Relaxed structures from a DFT study of Ni(dmap)2 adsorbed on Si-terminated NiSi2(111)

They can include metastable forms and reference structures, such as a clean host or a free molecule. Learned potentials proposed many of the starting structures, and made any amorphous part.

A slab (C10H24N2Ni49O2Si96), relaxed in rev-vdW-DF2 with the first 72 atoms held:
183
Lattice="13.3188 0 0 -6.6594 11.5344 0 0 0 32.5" pbc="T T F"
Si 2.22 0 6
Si 8.879 0 6
Si -1.11 1.922 6
Si 5.549 1.922 6
Si 2.22 3.845 6
Si 8.879 3.845 6
Si -1.11 5.767 6
Si 5.55 5.767 6
Si -4.44 7.69 6
Si 2.22 7.69 6
Si -1.11 9.612 6
Si 5.55 9.612 6
Ni 4.44 0 6.785
Ni 11.099 0 6.785
Ni 1.11 1.922 6.785
Ni 7.769 1.922 6.785
Ni -2.22 3.845 6.785
Ni 4.44 3.845 6.785
Ni 1.11 5.767 6.785
Ni 7.769 5.767 6.785
Ni -2.22 7.69 6.785
Ni 4.44 7.69 6.785
Ni -5.549 9.612 6.785
Ni 1.11 9.612 6.785
Si 0 0 7.57
Si 6.659 0 7.57
Si 3.33 1.922 7.57
Si 9.989 1.922 7.57
Si 0 3.845 7.57
Si 6.659 3.845 7.57
Si -3.33 5.767 7.57
Si 3.33 5.767 7.57
Si 0 7.69 7.57
Si 6.659 7.69 7.57
Si -3.33 9.612 7.57
Si 3.33 9.612 7.57
Si 4.44 0 9.139
Si 11.099 0 9.139
Si 1.11 1.922 9.139
Si 7.769 1.922 9.139
Si -2.22 3.845 9.139
Si 4.44 3.845 9.139
Si 1.11 5.767 9.139
Si 7.769 5.767 9.139
Si -2.22 7.69 9.139
Si 4.44 7.69 9.139
Si -5.549 9.612 9.139
Si 1.11 9.612 9.139
Ni 0 0 9.924
Ni 6.659 0 9.924
Ni 3.33 1.922 9.924
Ni 9.989 1.922 9.924
Ni 0 3.845 9.924
Ni 6.659 3.845 9.924
Ni -3.33 5.767 9.924
Ni 3.33 5.767 9.924
Ni 0 7.69 9.924
Ni 6.659 7.69 9.924
Ni -3.33 9.612 9.924
Ni 3.33 9.612 9.924
Si 2.22 0 10.709
Si 8.879 0 10.709
Si -1.11 1.922 10.709
Si 5.549 1.922 10.709
Si 2.22 3.845 10.709
Si 8.879 3.845 10.709
Si -1.11 5.767 10.709
Si 5.55 5.767 10.709
Si -4.44 7.69 10.709
Si 2.22 7.69 10.709
Si -1.11 9.612 10.709
Si 5.55 9.612 10.709
Si 0.003 0.009 12.278
Si 6.666 0.006 12.272
Si 3.332 1.93 12.274
Si 9.993 1.936 12.277
Si 0.006 3.855 12.273
Si 6.665 3.857 12.278
Si -3.32 5.779 12.275
Si 3.337 5.777 12.276
Si 0.014 7.698 12.28
Si 6.666 7.699 12.278
Si -3.322 9.617 12.276
Si 3.338 9.621 12.276
Ni 2.223 0.003 13.066
Ni 8.884 0.008 13.066
Ni -1.109 1.935 13.069
Ni 5.552 1.925 13.059
Ni 2.222 3.852 13.065
Ni 8.884 3.861 13.072
Ni -1.099 5.774 13.071
Ni 5.553 5.777 13.065
Ni -4.432 7.696 13.063
Ni 2.237 7.697 13.08
Ni -1.1 9.618 13.069
Ni 5.553 9.619 13.065
Si 4.441 0.001 13.845
Si 1.113 1.927 13.845
Si 7.773 1.928 13.84
Si 4.443 3.852 13.84
Si 11.104 0 13.851
Si -2.217 3.855 13.857
Si 1.118 5.773 13.856
Si 7.767 5.782 13.873
Si -2.219 7.692 13.851
Si 4.457 7.696 13.883
Si 1.118 9.614 13.854
Si 7.769 9.607 13.857
Si 8.886 0.004 15.443
Si -1.108 1.941 15.445
Si 5.55 1.912 15.427
Si 2.224 3.855 15.443
Si 8.891 3.867 15.445
Si -1.094 9.619 15.445
Si -4.439 11.532 15.438
Si -1.096 5.774 15.451
Si 5.55 5.78 15.454
Si -4.428 7.69 15.453
Si 2.252 7.696 15.461
Si 5.556 9.615 15.458
Ni 7.777 1.927 16.144
Ni 4.441 3.845 16.142
Ni 4.443 0.002 16.157
Ni 11.102 0.012 16.157
Ni 1.118 1.931 16.152
Ni -2.217 3.862 16.172
Ni 1.127 5.778 16.166
Ni 7.766 5.789 16.194
Ni -2.206 7.695 16.16
Ni 4.482 7.697 16.205
Ni 1.125 9.615 16.164
Ni 7.767 9.597 16.16
Si 6.658 3.836 16.808
Si 0.007 0.015 16.86
Si 6.667 0.007 16.902
Si 3.336 1.927 16.885
Si 9.992 1.933 16.893
Si 0.01 3.855 16.904
Si -3.329 5.792 16.917
Si 3.349 5.774 16.915
Si 0.011 7.697 16.893
Si -3.329 9.613 16.863
Si 3.343 9.618 16.904
Si 6.703 7.669 17.09
H 5.72 9.625 18.534
H 5.788 5.242 18.863
O 6.666 7.785 18.901
H 8.156 4.544 18.967
H -5.353 10.075 19.04
C 6.13 9.061 19.394
H -3.489 8.83 19.536
H 4.18 8.274 19.844
C 5.704 5.043 19.937
C 7.341 9.822 19.909
C 8.038 4.353 20.041
H 5.384 3.995 20.077
H 7.721 3.304 20.19
H 4.953 5.719 20.365
C 4.994 8.798 20.367
H 7.055 10.762 20.41
H 8.992 4.542 20.543
Ni 7.645 7.108 20.498
N 7.009 5.274 20.59
C -3.713 9.117 20.573
H -3.407 10.167 20.728
N -5.167 8.963 20.828
H 4.599 9.751 20.751
H 5.322 8.176 21.215
H -3.171 8.457 21.261
O 8.693 6.601 21.893
C 6.866 5.059 22.062
C 7.879 9.325 22.242
H 6.792 3.973 22.263
H 5.915 5.523 22.36
H -5.122 10.368 22.418
H 6.807 9.239 22.451
H 9.486 4.11 22.655
C 8.04 5.741 22.797
H -4.881 8.643 22.891
C 9.05 4.775 23.414
H 7.597 6.33 23.636
H 9.866 5.346 23.878
H 8.574 4.158 24.192

A slab (C10H24N2Ni49O2Si96), relaxed in rev-vdW-DF2 with the first 72 atoms held:
183
Lattice="13.3188 0 0 -6.6594 11.5344 0 0 0 32.5" pbc="T T F"
Si 2.22 0 6
Si 8.879 0 6
Si -1.11 1.922 6
Si 5.549 1.922 6
Si 2.22 3.845 6
Si 8.879 3.845 6
Si -1.11 5.767 6
Si 5.55 5.767 6
Si -4.44 7.69 6
Si 2.22 7.69 6
Si -1.11 9.612 6
Si 5.55 9.612 6
Ni 4.44 0 6.785
Ni 11.099 0 6.785
Ni 1.11 1.922 6.785
Ni 7.769 1.922 6.785
Ni -2.22 3.845 6.785
Ni 4.44 3.845 6.785
Ni 1.11 5.767 6.785
Ni 7.769 5.767 6.785
Ni -2.22 7.69 6.785
Ni 4.44 7.69 6.785
Ni -5.549 9.612 6.785
Ni 1.11 9.612 6.785
Si 0 0 7.57
Si 6.659 0 7.57
Si 3.33 1.922 7.57
Si 9.989 1.922 7.57
Si 0 3.845 7.57
Si 6.659 3.845 7.57
Si -3.33 5.767 7.57
Si 3.33 5.767 7.57
Si 0 7.69 7.57
Si 6.659 7.69 7.57
Si -3.33 9.612 7.57
Si 3.33 9.612 7.57
Si 4.44 0 9.139
Si 11.099 0 9.139
Si 1.11 1.922 9.139
Si 7.769 1.922 9.139
Si -2.22 3.845 9.139
Si 4.44 3.845 9.139
Si 1.11 5.767 9.139
Si 7.769 5.767 9.139
Si -2.22 7.69 9.139
Si 4.44 7.69 9.139
Si -5.549 9.612 9.139
Si 1.11 9.612 9.139
Ni 0 0 9.924
Ni 6.659 0 9.924
Ni 3.33 1.922 9.924
Ni 9.989 1.922 9.924
Ni 0 3.845 9.924
Ni 6.659 3.845 9.924
Ni -3.33 5.767 9.924
Ni 3.33 5.767 9.924
Ni 0 7.69 9.924
Ni 6.659 7.69 9.924
Ni -3.33 9.612 9.924
Ni 3.33 9.612 9.924
Si 2.22 0 10.709
Si 8.879 0 10.709
Si -1.11 1.922 10.709
Si 5.549 1.922 10.709
Si 2.22 3.845 10.709
Si 8.879 3.845 10.709
Si -1.11 5.767 10.709
Si 5.55 5.767 10.709
Si -4.44 7.69 10.709
Si 2.22 7.69 10.709
Si -1.11 9.612 10.709
Si 5.55 9.612 10.709
Si 0.004 0.012 12.278
Si 6.664 0.01 12.273
Si 3.337 1.935 12.276
Si 9.995 1.932 12.276
Si 0.005 3.854 12.278
Si 6.671 3.853 12.28
Si -3.323 5.776 12.276
Si 3.336 5.773 12.276
Si 0.001 7.698 12.278
Si 6.664 7.696 12.272
Si -3.328 9.626 12.277
Si 3.33 9.618 12.275
Ni 2.222 0.017 13.073
Ni 8.88 0.007 13.065
Ni -1.108 1.932 13.064
Ni 5.558 1.93 13.07
Ni 2.225 3.851 13.063
Ni 8.894 3.852 13.079
Ni -1.108 5.774 13.065
Ni 5.557 5.773 13.069
Ni -4.437 7.698 13.065
Ni 2.221 7.692 13.068
Ni -1.111 9.624 13.069
Ni 5.55 9.615 13.06
Si 11.1 0.007 13.84
Si -2.217 7.689 13.85
Si 4.439 7.69 13.847
Si -5.548 9.618 13.841
Si 1.111 9.616 13.845
Si 4.441 0.01 13.856
Si 1.105 1.938 13.874
Si 7.775 1.928 13.855
Si 4.438 3.848 13.852
Si -2.205 3.851 13.881
Si 1.107 5.762 13.86
Si 7.775 5.77 13.852
Si 2.226 0.022 15.446
Si 8.879 0.01 15.442
Si 5.56 1.929 15.45
Si 5.56 5.774 15.446
Si -4.438 7.695 15.441
Si 2.217 7.684 15.441
Si -1.112 9.63 15.443
Si 5.546 9.602 15.428
Si -1.112 1.935 15.454
Si 2.228 3.846 15.453
Si 8.907 3.85 15.458
Si -1.106 5.768 15.457
Ni 11.095 0 16.142
Ni -5.546 9.617 16.145
Ni 4.439 0.016 16.171
Ni 1.103 1.945 16.195
Ni 7.782 1.933 16.165
Ni -2.182 3.851 16.202
Ni 4.45 3.851 16.161
Ni 1.103 5.749 16.166
Ni 7.779 5.771 16.161
Ni -2.221 7.701 16.154
Ni 4.438 7.69 16.16
Ni 1.114 9.619 16.152
Si 6.65 11.527 16.812
Si 6.665 0.009 16.903
Si 3.329 1.947 16.911
Si 10.003 1.93 16.913
Si 6.668 3.852 16.892
Si -3.323 5.773 16.896
Si 3.326 5.766 16.877
Si 0.002 7.705 16.856
Si 6.663 7.696 16.902
Si -3.33 9.622 16.893
Si 3.332 9.616 16.886
Si 0.039 3.821 17.1
H -1.005 5.752 18.485
H 1.447 0.857 18.926
H 12.373 1.48 18.904
O -0.023 3.943 18.912
H 1.227 6.24 19.05
C -0.607 5.213 19.366
H 3.06 4.997 19.652
H 10.774 4.379 19.781
C 0.569 6.01 19.9
C 1.362 0.604 19.989
C 12.324 1.215 19.966
H 12.049 0.148 20.051
H -5.572 11.072 20.087
C -1.764 4.944 20.311
H 0.25 6.964 20.352
H 2.327 0.789 20.473
H 11.559 1.833 20.453
N 0.315 1.457 20.608
Ni 0.872 3.313 20.598
C 2.807 5.34 20.665
H -2.199 5.896 20.653
H 3.109 6.398 20.77
N 1.346 5.198 20.887
H -1.442 4.358 21.188
H 3.331 4.721 21.404
C 0.211 1.15 22.068
H 0.055 0.063 22.209
O 1.732 2.942 22.157
C 1.029 5.644 22.267
H -0.052 5.581 22.438
H 1.353 6.692 22.39
H -0.669 1.69 22.451
H 2.306 0.987 22.561
C 1.46 1.687 22.74
H 1.547 4.994 22.978
C 1.283 1.83 24.248
H 0.434 2.495 24.47
H 1.105 0.853 24.724
H 2.19 2.267 24.689

A slab (C10H24N2Ni49O2Si96), relaxed in rev-vdW-DF2 with the first 72 atoms held:
183
Lattice="13.3188 0 0 -6.6594 11.5344 0 0 0 32.5" pbc="T T F"
Si 2.22 0 6
Si 8.879 0 6
Si -1.11 1.922 6
Si 5.549 1.922 6
Si 2.22 3.845 6
Si 8.879 3.845 6
Si -1.11 5.767 6
Si 5.55 5.767 6
Si -4.44 7.69 6
Si 2.22 7.69 6
Si -1.11 9.612 6
Si 5.55 9.612 6
Ni 4.44 0 6.785
Ni 11.099 0 6.785
Ni 1.11 1.922 6.785
Ni 7.769 1.922 6.785
Ni -2.22 3.845 6.785
Ni 4.44 3.845 6.785
Ni 1.11 5.767 6.785
Ni 7.769 5.767 6.785
Ni -2.22 7.69 6.785
Ni 4.44 7.69 6.785
Ni -5.549 9.612 6.785
Ni 1.11 9.612 6.785
Si 0 0 7.57
Si 6.659 0 7.57
Si 3.33 1.922 7.57
Si 9.989 1.922 7.57
Si 0 3.845 7.57
Si 6.659 3.845 7.57
Si -3.33 5.767 7.57
Si 3.33 5.767 7.57
Si 0 7.69 7.57
Si 6.659 7.69 7.57
Si -3.33 9.612 7.57
Si 3.33 9.612 7.57
Si 4.44 0 9.139
Si 11.099 0 9.139
Si 1.11 1.922 9.139
Si 7.769 1.922 9.139
Si -2.22 3.845 9.139
Si 4.44 3.845 9.139
Si 1.11 5.767 9.139
Si 7.769 5.767 9.139
Si -2.22 7.69 9.139
Si 4.44 7.69 9.139
Si -5.549 9.612 9.139
Si 1.11 9.612 9.139
Ni 0 0 9.924
Ni 6.659 0 9.924
Ni 3.33 1.922 9.924
Ni 9.989 1.922 9.924
Ni 0 3.845 9.924
Ni 6.659 3.845 9.924
Ni -3.33 5.767 9.924
Ni 3.33 5.767 9.924
Ni 0 7.69 9.924
Ni 6.659 7.69 9.924
Ni -3.33 9.612 9.924
Ni 3.33 9.612 9.924
Si 2.22 0 10.709
Si 8.879 0 10.709
Si -1.11 1.922 10.709
Si 5.549 1.922 10.709
Si 2.22 3.845 10.709
Si 8.879 3.845 10.709
Si -1.11 5.767 10.709
Si 5.55 5.767 10.709
Si -4.44 7.69 10.709
Si 2.22 7.69 10.709
Si -1.11 9.612 10.709
Si 5.55 9.612 10.709
Si 0.002 0.009 12.274
Si 6.669 0.013 12.271
Si 3.331 1.925 12.279
Si 9.993 1.936 12.279
Si 0.004 3.852 12.272
Si 6.664 3.857 12.276
Si -3.327 5.778 12.277
Si 3.339 5.773 12.279
Si 0.012 7.697 12.274
Si 6.663 7.699 12.279
Si -3.327 9.617 12.278
Si 3.341 9.624 12.277
Ni 8.886 0.012 13.069
Ni -1.107 1.933 13.07
Ni 5.554 1.93 13.064
Ni 2.221 3.845 13.065
Ni 8.879 3.859 13.077
Ni -1.104 5.774 13.062
Ni 5.556 5.774 13.07
Ni -4.44 7.695 13.068
Ni 2.234 7.697 13.069
Ni -1.097 9.62 13.056
Ni 5.557 9.623 13.066
Ni -4.446 11.53 13.076
Si 4.441 0.005 13.836
Si 4.443 3.853 13.849
Si 1.112 5.771 13.84
Si -2.221 7.695 13.835
Si 1.119 9.617 13.842
Si 11.107 0 13.855
Si 1.108 1.922 13.854
Si 7.77 1.93 13.853
Si -2.219 3.85 13.852
Si 7.766 5.777 13.879
Si 4.458 7.695 13.869
Si 7.763 9.601 13.892
Si 8.883 0.018 15.443
Si -1.105 1.934 15.449
Si 5.557 1.936 15.441
Si 2.215 3.842 15.438
Si -1.108 5.775 15.437
Si 2.24 7.698 15.441
Si -1.084 9.627 15.421
Si -4.459 11.532 15.447
Si 8.877 3.864 15.456
Si 5.564 5.78 15.468
Si 8.877 7.683 15.458
Si 5.561 9.625 15.46
Ni 4.444 0.016 16.138
Ni 1.108 5.776 16.145
Ni -2.21 7.706 16.133
Ni 11.106 0.016 16.163
Ni 1.11 1.919 16.169
Ni 7.772 1.935 16.164
Ni -2.217 3.856 16.16
Ni 4.439 3.853 16.154
Ni 7.768 5.787 16.198
Ni 4.477 7.703 16.179
Ni 1.122 9.62 16.154
Ni 7.759 9.586 16.227
Si -3.313 9.638 16.788
Si 6.662 0.008 16.898
Si 3.334 1.93 16.889
Si 9.993 1.934 16.896
Si 0.002 3.852 16.899
Si 6.657 3.856 16.908
Si -3.32 5.777 16.899
Si 3.314 5.771 16.853
Si 0.002 7.701 16.885
Si 3.337 9.624 16.859
Si -6.657 11.529 16.926
Si 6.689 7.686 17.139
H 5.144 6.031 18.52
H -3.974 7.845 18.782
O 6.66 7.402 18.965
H 4.056 8.045 18.984
H 5.05 10.142 19.305
C 5.537 6.567 19.403
H -3.661 9.482 19.438
C -3.587 8.409 19.639
H -2.525 8.14 19.782
C 4.474 7.547 19.872
H 6.759 4.886 19.988
H 8.852 6.044 20.2
H -4.892 10.941 20.172
C 4.689 9.96 20.326
H 3.59 10.067 20.34
C 5.971 5.522 20.415
H 3.647 7.037 20.393
Ni 7.028 8.439 20.622
H 5.108 4.879 20.651
N -4.379 8.06 20.833
N 5.081 8.595 20.76
H 5.151 10.683 21.009
C 9.148 6.614 21.09
H 3.071 0.049 21.221
C -4.63 11.222 21.204
H 6.34 5.975 21.347
H -3.101 6.425 21.295
H 1.37 0.522 21.484
H -2.848 9.125 21.893
H 8.551 6.299 21.954
C -3.915 8.868 22.017
O 7.166 9.52 22.077
C 4.638 8.39 22.162
H 3.544 8.531 22.22
C -4.851 10.058 22.175
H 4.887 7.372 22.482
H 5.153 9.109 22.806
H -4.025 8.234 22.908
H -4.726 10.447 23.207

A slab (C10H24N2Ni49O2Si96), relaxed in rev-vdW-DF2 with the first 72 atoms held:
183
Lattice="13.3188 0 0 -6.6594 11.5344 0 0 0 32.5" pbc="T T F"
Si 2.22 0 6
Si 8.879 0 6
Si -1.11 1.922 6
Si 5.549 1.922 6
Si 2.22 3.845 6
Si 8.879 3.845 6
Si -1.11 5.767 6
Si 5.55 5.767 6
Si -4.44 7.69 6
Si 2.22 7.69 6
Si -1.11 9.612 6
Si 5.55 9.612 6
Ni 4.44 0 6.785
Ni 11.099 0 6.785
Ni 1.11 1.922 6.785
Ni 7.769 1.922 6.785
Ni -2.22 3.845 6.785
Ni 4.44 3.845 6.785
Ni 1.11 5.767 6.785
Ni 7.769 5.767 6.785
Ni -2.22 7.69 6.785
Ni 4.44 7.69 6.785
Ni -5.549 9.612 6.785
Ni 1.11 9.612 6.785
Si 0 0 7.57
Si 6.659 0 7.57
Si 3.33 1.922 7.57
Si 9.989 1.922 7.57
Si 0 3.845 7.57
Si 6.659 3.845 7.57
Si -3.33 5.767 7.57
Si 3.33 5.767 7.57
Si 0 7.69 7.57
Si 6.659 7.69 7.57
Si -3.33 9.612 7.57
Si 3.33 9.612 7.57
Si 4.44 0 9.139
Si 11.099 0 9.139
Si 1.11 1.922 9.139
Si 7.769 1.922 9.139
Si -2.22 3.845 9.139
Si 4.44 3.845 9.139
Si 1.11 5.767 9.139
Si 7.769 5.767 9.139
Si -2.22 7.69 9.139
Si 4.44 7.69 9.139
Si -5.549 9.612 9.139
Si 1.11 9.612 9.139
Ni 0 0 9.924
Ni 6.659 0 9.924
Ni 3.33 1.922 9.924
Ni 9.989 1.922 9.924
Ni 0 3.845 9.924
Ni 6.659 3.845 9.924
Ni -3.33 5.767 9.924
Ni 3.33 5.767 9.924
Ni 0 7.69 9.924
Ni 6.659 7.69 9.924
Ni -3.33 9.612 9.924
Ni 3.33 9.612 9.924
Si 2.22 0 10.709
Si 8.879 0 10.709
Si -1.11 1.922 10.709
Si 5.549 1.922 10.709
Si 2.22 3.845 10.709
Si 8.879 3.845 10.709
Si -1.11 5.767 10.709
Si 5.55 5.767 10.709
Si -4.44 7.69 10.709
Si 2.22 7.69 10.709
Si -1.11 9.612 10.709
Si 5.55 9.612 10.709
Si 0.003 0.008 12.275
Si 6.666 0.013 12.271
Si 3.332 1.925 12.28
Si 9.992 1.937 12.278
Si 0.006 3.851 12.272
Si 6.663 3.856 12.276
Si -3.327 5.778 12.278
Si 3.338 5.772 12.278
Si 0.01 7.697 12.274
Si 6.664 7.698 12.279
Si -3.327 9.618 12.278
Si 3.34 9.623 12.278
Ni 8.883 0.013 13.067
Ni -1.107 1.932 13.068
Ni 5.554 1.93 13.067
Ni 2.222 3.845 13.069
Ni 8.878 3.86 13.077
Ni -1.102 5.772 13.061
Ni 5.555 5.772 13.069
Ni -4.439 7.696 13.067
Ni 2.231 7.696 13.067
Ni -1.1 9.621 13.057
Ni 5.558 9.621 13.067
Ni -4.444 11.532 13.077
Si 4.441 0.005 13.841
Si -2.219 3.849 13.849
Si 1.113 5.769 13.844
Si -2.22 7.693 13.834
Si 1.116 9.617 13.841
Si 11.105 0.001 13.85
Si 1.109 1.922 13.856
Si 7.77 1.931 13.855
Si 4.444 3.852 13.854
Si 7.765 5.78 13.879
Si 4.455 7.694 13.862
Si 7.766 9.604 13.887
Si 8.878 0.02 15.44
Si -1.103 1.93 15.447
Si 5.557 1.936 15.446
Si 2.218 3.842 15.444
Si -1.102 5.771 15.434
Si 2.234 7.693 15.437
Si -1.091 9.626 15.425
Si 8.873 3.865 15.455
Si 5.559 5.775 15.466
Si -4.436 7.69 15.457
Si 5.563 9.623 15.46
Si -4.454 11.529 15.451
Ni 4.444 0.014 16.145
Ni -2.206 7.699 16.13
Ni 1.117 9.62 16.15
Ni 11.103 0.013 16.157
Ni 1.111 1.917 16.171
Ni 7.771 1.939 16.167
Ni -2.217 3.852 16.156
Ni 4.441 3.851 16.162
Ni 1.112 5.773 16.152
Ni 7.763 5.795 16.198
Ni 4.468 7.7 16.169
Ni 7.763 9.591 16.218
Si -3.31 9.633 16.823
Si 3.331 9.619 16.839
Si 6.662 0.008 16.902
Si 3.334 1.929 16.891
Si 9.994 1.931 16.892
Si 0.003 3.849 16.901
Si 6.659 3.863 16.917
Si -3.319 5.771 16.879
Si 3.323 5.774 16.869
Si 0.003 7.699 16.883
Si 6.657 11.527 16.929
Si 6.671 7.707 17.103
H 5.145 6.11 18.679
H -3.911 8.034 18.664
O 6.623 7.573 18.917
H 3.99 8.089 19.035
H 4.601 10.322 19.202
H -4.03 10.326 19.423
C 5.569 6.733 19.489
C -3.728 7.728 19.699
H 1.34 0.816 19.789
H 9.207 6.709 19.84
H -2.639 7.744 19.883
C 4.483 7.704 19.941
H 6.917 5.159 20.068
Ni 6.995 8.887 20.328
C 4.432 10.148 20.273
C 6.162 5.807 20.536
C -3.936 10.048 20.486
H 3.344 10.114 20.466
H 3.717 7.205 20.559
N -4.426 8.646 20.612
N 5.068 8.872 20.678
C 1.755 0.819 20.809
H 2.756 1.28 20.778
H -2.866 10.11 20.769
H 4.899 10.959 20.843
H 5.371 5.165 20.955
H 1.107 1.438 21.447
H 6.636 6.368 21.356
O 7.187 10.345 21.397
C -4.84 10.93 21.352
C -4.235 8.149 22
H 8.713 7.119 22.065
C 4.896 8.704 22.143
H -3.156 8.154 22.242
H 3.82 8.728 22.391
H -4.426 10.966 22.385
H 5.314 7.743 22.463
H -4.782 8.78 22.707
H 5.42 9.521 22.652
